Relaxed crystal structures

TlAlF4 (C2/c), relaxed in r2SCAN:
{"group": "I2/a", "cell": {"a": 12.646, "b": 5.07, "c": 5.096, "beta": 90.57}, "sites": [["Tl", "4e", 0.25, 0.5117, 0], ["Al", "4a", 0, 0, 0], ["F", "8f", 0.1374, 0.0633, -0.0058], ["F", "8f", -0.0209, 0.2876, 0.2128]]}

TlAlF4 (P4/mbm), relaxed in r2SCAN:
{"group": "P4/mbm", "cell": {"a": 5.094, "c": 6.353}, "sites": [["Tl", "2c", 0, 0.5, 0.5], ["Al", "2a", 0, 0, 0], ["F", "4e", 0, 0, 0.2789], ["F", "4g", 0.2053, 0.7053, 0]]}

RbAlF4 (I4/mcm), relaxed in r2SCAN:
{"group": "I4/mcm", "cell": {"a": 5.112, "c": 12.575}, "sites": [["Rb", "4b", 0, 0.5, 0.25], ["Al", "4c", 0, 0, 0], ["F", "8f", 0, 0, 0.1402], ["F", "8h", 0.2052, 0.7052, 0]]}

TlAlF4 (C2/c), relaxed in r2SCAN:
{"group": "C2/c", "cell": {"a": 13.682, "b": 5.07, "c": 5.096, "beta": 112.44}, "sites": [["Tl", "4e", 0, 0.2383, 0.25], ["Al", "4c", 0.25, 0.25, 0], ["F", "8f", 0.1126, 0.3133, -0.1316], ["F", "8f", 0.2291, -0.0376, 0.1919]]}

TlAlF4 (Cmc21), relaxed in r2SCAN:
{"group": "Cmc2_1", "cell": {"a": 3.657, "b": 18.954, "c": 5.243}, "sites": [["Tl", "4a", 0, 0.6889, 0.508], ["Al", "4a", 0, 0.0645, 0.0086], ["F", "4a", 0, 0.0127, 0.3021], ["F", "4a", 0, 0.1183, 0.7298], ["F", "4a", 0, 0.1433, 0.1968], ["F", "4a", 0, 0.5628, 0.0125]]}

TlAlF4 (Cmcm), relaxed in r2SCAN:
{"group": "Cmcm", "cell": {"a": 3.669, "b": 13.341, "c": 7.269}, "sites": [["Tl", "4c", 0, 0.2721, 0.25], ["Al", "4a", 0, 0, 0], ["F", "4b", 0, 0.5, 0], ["F", "4c", 0, 0.0213, 0.25], ["F", "8f", 0, 0.1314, -0.0362]]}

RbAlF4 (Cmcm), relaxed in r2SCAN:
{"group": "Cmcm", "cell": {"a": 3.708, "b": 13.026, "c": 7.363}, "sites": [["Rb", "4c", 0, 0.2951, 0.25], ["Al", "4a", 0, 0, 0], ["F", "4b", 0, 0.5, 0], ["F", "4c", 0, -0.0076, 0.25], ["F", "8f", 0, 0.1349, 0.007]]}

TlAlF4 (C2/c), relaxed in PBEsol:
{"group": "I2/a", "cell": {"a": 12.644, "b": 5.074, "c": 5.103, "beta": 90.65}, "sites": [["Tl", "4e", 0.25, 0.511, 0], ["Al", "4a", 0, 0, 0], ["F", "8f", 0.1381, 0.0633, -0.0059], ["F", "8f", -0.0213, 0.2895, 0.2109]]}

TlAlF4 (C2/c), relaxed in LDA:
{"group": "I2/a", "cell": {"a": 12.365, "b": 4.969, "c": 4.987, "beta": 90.87}, "sites": [["Tl", "4e", 0.25, 0.5167, 0], ["Al", "4a", 0, 0, 0], ["F", "8f", 0.1392, 0.0702, -0.0084], ["F", "8f", -0.0236, 0.2986, 0.2017]]}
